Relaxed structures from a DFT study of a single Cu adatom on one layer of pseudomorphic Ni on Cu(100)

They can include metastable forms and reference structures, such as a clean host or a free molecule. Learned potentials proposed many of the starting structures, and made any amorphous part.

A clean slab (Cu64Ni16, net moment 12.4 μB), relaxed in r2SCAN+rVV10 with the first 32 atoms held:
80
Lattice="10.0709 0 0 0 10.0709 0 0 0 22.6" pbc="T T F"
Cu 0 0 2
Cu 2.518 0 2
Cu 5.035 0 2
Cu 7.553 0 2
Cu 0 2.518 2
Cu 2.518 2.518 2
Cu 5.035 2.518 2
Cu 7.553 2.518 2
Cu 0 5.035 2
Cu 2.518 5.035 2
Cu 5.035 5.035 2
Cu 7.553 5.035 2
Cu 0 7.553 2
Cu 2.518 7.553 2
Cu 5.035 7.553 2
Cu 7.553 7.553 2
Cu 1.259 1.259 3.78
Cu 3.777 1.259 3.78
Cu 6.294 1.259 3.78
Cu 8.812 1.259 3.78
Cu 1.259 3.777 3.78
Cu 3.777 3.777 3.78
Cu 6.294 3.777 3.78
Cu 8.812 3.777 3.78
Cu 1.259 6.294 3.78
Cu 3.777 6.294 3.78
Cu 6.294 6.294 3.78
Cu 8.812 6.294 3.78
Cu 1.259 8.812 3.78
Cu 3.777 8.812 3.78
Cu 6.294 8.812 3.78
Cu 8.812 8.812 3.78
Cu 0 0 5.562
Cu 2.518 0 5.562
Cu 5.035 0 5.562
Cu 7.553 0 5.562
Cu 0 2.518 5.562
Cu 2.518 2.518 5.562
Cu 5.035 2.518 5.562
Cu 7.553 2.518 5.562
Cu 0 5.035 5.562
Cu 2.518 5.035 5.562
Cu 5.035 5.035 5.562
Cu 7.553 5.035 5.562
Cu 0 7.553 5.562
Cu 2.518 7.553 5.562
Cu 5.035 7.553 5.562
Cu 7.553 7.553 5.562
Cu 1.259 1.259 7.35
Cu 3.777 1.259 7.35
Cu 6.294 1.259 7.35
Cu 8.812 1.259 7.35
Cu 1.259 3.777 7.35
Cu 3.777 3.777 7.35
Cu 6.294 3.777 7.35
Cu 8.812 3.777 7.35
Cu 1.259 6.294 7.35
Cu 3.777 6.294 7.35
Cu 6.294 6.294 7.35
Cu 8.812 6.294 7.35
Cu 1.259 8.812 7.35
Cu 3.777 8.812 7.35
Cu 6.294 8.812 7.35
Cu 8.812 8.812 7.35
Ni 0 0 9.072
Ni 2.518 0 9.072
Ni 5.035 0 9.072
Ni 7.553 0 9.072
Ni 0 2.518 9.072
Ni 2.518 2.518 9.072
Ni 5.035 2.518 9.072
Ni 7.553 2.518 9.072
Ni 0 5.035 9.072
Ni 2.518 5.035 9.072
Ni 5.035 5.035 9.072
Ni 7.553 5.035 9.072
Ni 0 7.553 9.072
Ni 2.518 7.553 9.072
Ni 5.035 7.553 9.072
Ni 7.553 7.553 9.072

A clean slab (Cu64Ni16, net moment 8.5 μB), relaxed in PBEsol with the first 32 atoms held:
80
Lattice="10.08 0 0 0 10.08 0 0 0 22.6203" pbc="T T F"
Cu 0 0 2.002
Cu 2.52 0 2.002
Cu 5.04 0 2.002
Cu 7.56 0 2.002
Cu 0 2.52 2.002
Cu 2.52 2.52 2.002
Cu 5.04 2.52 2.002
Cu 7.56 2.52 2.002
Cu 0 5.04 2.002
Cu 2.52 5.04 2.002
Cu 5.04 5.04 2.002
Cu 7.56 5.04 2.002
Cu 0 7.56 2.002
Cu 2.52 7.56 2.002
Cu 5.04 7.56 2.002
Cu 7.56 7.56 2.002
Cu 1.26 1.26 3.784
Cu 3.78 1.26 3.784
Cu 6.3 1.26 3.784
Cu 8.82 1.26 3.784
Cu 1.26 3.78 3.784
Cu 3.78 3.78 3.784
Cu 6.3 3.78 3.784
Cu 8.82 3.78 3.784
Cu 1.26 6.3 3.784
Cu 3.78 6.3 3.784
Cu 6.3 6.3 3.784
Cu 8.82 6.3 3.784
Cu 1.26 8.82 3.784
Cu 3.78 8.82 3.784
Cu 6.3 8.82 3.784
Cu 8.82 8.82 3.784
Cu 0 0 5.563
Cu 2.52 0 5.563
Cu 5.04 0 5.563
Cu 7.56 0 5.563
Cu 0 2.52 5.563
Cu 2.52 2.52 5.563
Cu 5.04 2.52 5.563
Cu 7.56 2.52 5.563
Cu 0 5.04 5.563
Cu 2.52 5.04 5.563
Cu 5.04 5.04 5.563
Cu 7.56 5.04 5.563
Cu 0 7.56 5.563
Cu 2.52 7.56 5.563
Cu 5.04 7.56 5.563
Cu 7.56 7.56 5.563
Cu 1.26 1.26 7.348
Cu 3.78 1.26 7.348
Cu 6.3 1.26 7.348
Cu 8.82 1.26 7.348
Cu 1.26 3.78 7.348
Cu 3.78 3.78 7.348
Cu 6.3 3.78 7.348
Cu 8.82 3.78 7.348
Cu 1.26 6.3 7.348
Cu 3.78 6.3 7.348
Cu 6.3 6.3 7.348
Cu 8.82 6.3 7.348
Cu 1.26 8.82 7.348
Cu 3.78 8.82 7.348
Cu 6.3 8.82 7.348
Cu 8.82 8.82 7.348
Ni 0 0 9.033
Ni 2.52 0 9.033
Ni 5.04 0 9.033
Ni 7.56 0 9.033
Ni 0 2.52 9.033
Ni 2.52 2.52 9.033
Ni 5.04 2.52 9.033
Ni 7.56 2.52 9.033
Ni 0 5.04 9.033
Ni 2.52 5.04 9.033
Ni 5.04 5.04 9.033
Ni 7.56 5.04 9.033
Ni 0 7.56 9.033
Ni 2.52 7.56 9.033
Ni 5.04 7.56 9.033
Ni 7.56 7.56 9.033

A clean slab (Cu64Ni16, net moment 9.7 μB), relaxed in RPBE with the first 32 atoms held:
80
Lattice="10.3891 0 0 0 10.3891 0 0 0 23.3142" pbc="T T F"
Cu 0 0 2.063
Cu 2.597 0 2.063
Cu 5.195 0 2.063
Cu 7.792 0 2.063
Cu 0 2.597 2.063
Cu 2.597 2.597 2.063
Cu 5.195 2.597 2.063
Cu 7.792 2.597 2.063
Cu 0 5.195 2.063
Cu 2.597 5.195 2.063
Cu 5.195 5.195 2.063
Cu 7.792 5.195 2.063
Cu 0 7.792 2.063
Cu 2.597 7.792 2.063
Cu 5.195 7.792 2.063
Cu 7.792 7.792 2.063
Cu 1.299 1.299 3.9
Cu 3.896 1.299 3.9
Cu 6.493 1.299 3.9
Cu 9.091 1.299 3.9
Cu 1.299 3.896 3.9
Cu 3.896 3.896 3.9
Cu 6.493 3.896 3.9
Cu 9.091 3.896 3.9
Cu 1.299 6.493 3.9
Cu 3.896 6.493 3.9
Cu 6.493 6.493 3.9
Cu 9.091 6.493 3.9
Cu 1.299 9.091 3.9
Cu 3.896 9.091 3.9
Cu 6.493 9.091 3.9
Cu 9.091 9.091 3.9
Cu 0 0 5.733
Cu 2.597 0 5.733
Cu 5.195 0 5.733
Cu 7.792 0 5.733
Cu 0 2.597 5.733
Cu 2.597 2.597 5.733
Cu 5.195 2.597 5.733
Cu 7.792 2.597 5.733
Cu 0 5.195 5.733
Cu 2.597 5.195 5.733
Cu 5.195 5.195 5.733
Cu 7.792 5.195 5.733
Cu 0 7.792 5.733
Cu 2.597 7.792 5.733
Cu 5.195 7.792 5.733
Cu 7.792 7.792 5.733
Cu 1.299 1.299 7.577
Cu 3.896 1.299 7.577
Cu 6.493 1.299 7.577
Cu 9.091 1.299 7.577
Cu 1.299 3.896 7.577
Cu 3.896 3.896 7.577
Cu 6.493 3.896 7.577
Cu 9.091 3.896 7.577
Cu 1.299 6.493 7.577
Cu 3.896 6.493 7.577
Cu 6.493 6.493 7.577
Cu 9.091 6.493 7.577
Cu 1.299 9.091 7.577
Cu 3.896 9.091 7.577
Cu 6.493 9.091 7.577
Cu 9.091 9.091 7.577
Ni 0 0 9.304
Ni 2.597 0 9.304
Ni 5.195 0 9.304
Ni 7.792 0 9.304
Ni 0 2.597 9.304
Ni 2.597 2.597 9.304
Ni 5.195 2.597 9.304
Ni 7.792 2.597 9.304
Ni 0 5.195 9.304
Ni 2.597 5.195 9.304
Ni 5.195 5.195 9.304
Ni 7.792 5.195 9.304
Ni 0 7.792 9.304
Ni 2.597 7.792 9.304
Ni 5.195 7.792 9.304
Ni 7.792 7.792 9.304
